Relaxed crystal structures

Pb(N3)Cl (P21/m), relaxed in r2SCAN+rVV10:
{"group": "P2_1/m", "cell": {"a": 5.383, "b": 4.226, "c": 7.51, "beta": 101.26}, "sites": [["Pb", "2e", 0.1685, 0.25, 0.2632], ["N", "2e", 0.1288, 0.25, 0.8783], ["N", "2e", 0.345, 0.25, 0.8657], ["N", "2e", 0.5582, 0.25, 0.8575], ["Cl", "2e", 0.7369, 0.25, 0.4492]]}

Al(N3)Cl2 (C2/m), relaxed in r2SCAN+rVV10:
{"group": "C2/m", "cell": {"a": 5.951, "b": 9.72, "c": 7.3, "beta": 94.14}, "sites": [["Al", "4g", 0, 0.1587, 0], ["N", "4i", 0.9027, 0, 0.1403], ["N", "4i", 0.8258, 0, 0.2914], ["N", "4i", 0.7542, 0, 0.43], ["Cl", "8j", 0.8409, 0.3197, 0.1854]]}

Ti(N3)Cl3 (Cm), relaxed in r2SCAN+rVV10:
{"group": "Cm", "cell": {"a": 14.742, "b": 3.392, "c": 5.613, "beta": 71.01}, "sites": [["Ti", "2a", 0, 0, 0], ["N", "2a", 0.5561, 0, 0.7685], ["N", "2a", 0.6418, 0, 0.6404], ["N", "2a", 0.7194, 0, 0.518], ["Cl", "2a", 0.433, 0, 0.3146], ["Cl", "2a", 0.139, 0, 0.0944], ["Cl", "2a", 0.8714, 0, 0.878]]}

Be(N3)Cl (C2/m), relaxed in r2SCAN+rVV10:
{"group": "C2/m", "cell": {"a": 10.413, "b": 5.061, "c": 6.172, "beta": 106.98}, "sites": [["Be", "4g", 0, 0.2371, 0], ["N", "4i", 0.0813, 0, 0.1824], ["N", "4i", 0.1352, 0, 0.3851], ["N", "4i", 0.1872, 0, 0.5736], ["Cl", "4i", 0.6031, 0, 0.8629]]}

Be(N3)Cl (P2/c), relaxed in r2SCAN+rVV10:
{"group": "P2/c", "cell": {"a": 3.272, "b": 4.987, "c": 8.956, "beta": 99.04}, "sites": [["Be", "2e", 0, 0.3208, 0.25], ["Cl", "2f", 0.5, 0.5738, 0.25], ["N", "2a", 0, 0, 0], ["N", "4g", 0.9171, 0.1378, 0.0945]]}

Be(N3)Cl (P2/c), relaxed in r2SCAN:
{"group": "P2/c", "cell": {"a": 3.296, "b": 5.15, "c": 9.134, "beta": 99.86}, "sites": [["Be", "2e", 0, 0.299, 0.25], ["Cl", "2f", 0.5, 0.543, 0.25], ["N", "2a", 0, 0, 0], ["N", "4g", 0.9163, 0.1204, 0.0974]]}

Al(N3)Cl2 (C2/m), relaxed in r2SCAN+rVV10:
{"group": "C2/m", "cell": {"a": 12.642, "b": 3.357, "c": 5.889, "beta": 123.2}, "sites": [["Al", "2a", 0, 0, 0], ["N", "2c", 0, 0, 0.5], ["N", "4i", 0.0428, 0, 0.3689], ["Cl", "4i", 0.6496, 0, 0.1124]]}

Al(N3)Cl2 (P-1), relaxed in r2SCAN+rVV10:
{"group": "P-1", "cell": {"a": 5.669, "b": 3.374, "c": 5.939, "alpha": 80.75, "beta": 117.36, "gamma": 84.62}, "sites": [["Al", "1a", 0, 0, 0], ["N", "1b", 0, 0, 0.5], ["N", "2i", -0.0532, 0.916, 0.3026], ["Cl", "2i", 0.3239, 0.3914, 0.1869]]}

Sc(N3)Cl2 (P-1), relaxed in r2SCAN+rVV10:
{"group": "P-1", "cell": {"a": 5.723, "b": 3.626, "c": 6.485, "alpha": 81.58, "beta": 121.95, "gamma": 88.43}, "sites": [["Sc", "1a", 0, 0, 0], ["N", "1b", 0, 0, 0.5], ["N", "2i", 0.9741, 0.9282, 0.3208], ["Cl", "2i", 0.3556, 0.4334, 0.1888]]}

Be(N3)Cl (P21/m), relaxed in r2SCAN+rVV10:
{"group": "P2_1/m", "cell": {"a": 3.272, "b": 8.569, "c": 5.112, "beta": 94.9}, "sites": [["Be", "2e", 0.9371, 0.25, 0.3317], ["Cl", "2e", 0.4702, 0.25, 0.5793], ["N", "2a", 0, 0, 0], ["N", "4f", 0.9035, 0.0895, 0.1524]]}

Be(N3)Cl (P-6), relaxed in r2SCAN+rVV10:
{"group": "P-6", "cell": {"a": 9.082, "c": 3.268}, "sites": [["Be", "3j", 0.1562, 0.2182, 0], ["N", "3j", 0.1968, 0.0565, 0], ["N", "3j", 0.3482, 0.0957, 0], ["N", "3j", 0.4851, 0.1284, 0], ["Cl", "3k", 0.2652, 0.3764, 0.5]]}

Be(N3)Cl (P1), no spin, relaxed in r2SCAN+rVV10:
{"group": "P1", "cell": {"a": 8.866, "b": 8.863, "c": 3.263, "alpha": 87.9, "beta": 83.66, "gamma": 118.98}, "sites": [["Be", "1a", 0.1562, 0.2182, 0], ["Be", "1a", 0.7748, 0.9265, 0.1247], ["Be", "1a", 0.0713, 0.838, 0.0474], ["N", "1a", 0.2044, 0.0557, 0.0142], ["N", "1a", 0.9367, 0.1352, 0.0859], ["N", "1a", 0.8615, 0.7926, 0.0796], ["N", "1a", 0.3539, 0.0974, 0.0768], ["N", "1a", 0.8928, 0.2414, 0.202], ["N", "1a", 0.7589, 0.647, 0.9893], ["N", "1a", 0.4886, 0.1323, 0.1394], ["N", "1a", 0.8554, 0.3392, 0.3118], ["N", "1a", 0.6648, 0.5162, 0.9014], ["Cl", "1a", 0.2666, 0.3798, 0.4505], ["Cl", "1a", 0.6115, 0.8739, 0.6785], ["Cl", "1a", 0.1262, 0.7289, 0.5442]]}

Be(N3)Cl (Pnma), relaxed in r2SCAN+rVV10:
{"group": "Pnma", "cell": {"a": 5.518, "b": 9.307, "c": 5.858}, "sites": [["Be", "4c", 0.2126, 0.25, 0.4187], ["Cl", "4c", 0.5866, 0.25, 0.4137], ["N", "4b", 0, 0, 0.5], ["N", "8d", 0.1185, 0.0993, 0.5436]]}
